Relaxed surfaces of WO2 (Pnma)

Miller indices refer to the conventional cell with roughly a = 9.7 Å, b = 8.4 Å, c = 4.8 Å. A slab's termination, or an adsorbate's site, needn't be the most stable one. Unless it was free, the lattice is the bulk crystal's, which may come from another functional.

A (011) slab (48 O and 24 W atoms), relaxed in r2SCAN with the first 20 atoms held:
72
Lattice="0 9.6863 0 -9.6987 0 0 0 0 23.5154" pbc="T T F"
O -8.802 6.655 6.015
O -3.956 7.878 6.015
O -2.631 5.565 6.564
O -7.48 8.966 6.563
W -0.746 6.133 6.947
W -5.599 8.401 6.949
O -2.61 0.425 7.184
O -7.457 4.421 7.181
W -4.215 6.267 7.35
W -9.065 8.264 7.351
O -6.218 6.7 7.485
O -1.37 7.834 7.482
O -6.218 1.903 7.834
O -1.375 2.941 7.837
W -8.103 5.97 7.928
W -3.255 8.56 7.928
O -9.673 0.37 8.369
O -4.824 4.477 8.373
O -0.192 5.208 8.493
O -5.045 9.316 8.5
W -1.739 1.317 8.824
W -6.588 3.531 8.817
O -3.5 6.812 9.023
O -8.348 7.718 9.024
O -3.663 1.928 9.295
O -8.505 2.888 9.269
W -5.572 1.37 9.581
W -0.703 3.481 9.574
O -7.246 5.276 9.659
O -2.402 9.247 9.67
O -7.357 0.433 9.988
O -2.488 4.399 9.975
W -9.263 1.269 10.109
W -4.411 3.57 10.095
O -1.085 6.784 10.317
O -5.95 7.749 10.331
O -1.369 1.934 10.72
O -6.224 2.923 10.706
W -2.902 6.13 10.902
W -7.758 8.394 10.936
O -4.82 5.303 11.035
O -9.68 9.22 11.04
O -0.023 4.354 11.366
O -5.091 0.573 11.458
W -6.597 6.196 11.478
W -1.773 8.323 11.452
O -3.675 7.755 11.742
O -8.503 6.751 11.761
O -8.682 1.916 11.975
O -3.842 2.915 11.958
W -0.722 6.112 12.207
W -5.568 8.38 12.237
O -2.247 0.3 12.631
O -7.029 4.435 12.625
O -2.487 5.182 12.629
O -7.384 9.3 12.702
W -8.767 3.635 13.008
W -4.629 1.422 13.198
O -5.926 6.769 13.213
O -1.048 7.725 13.18
O -1.097 2.933 13.491
W -3.059 3.423 13.608
W -7.997 1.349 13.724
O -9.546 5.136 13.78
O -4.675 9.307 13.776
W -1.802 1.254 14.043
W -6.115 3.417 14.028
O -9.644 0.867 14.517
O -6.212 1.478 14.538
O -4.504 4.282 14.583
O -7.928 3.103 14.868
O -3.308 1.83 15.047
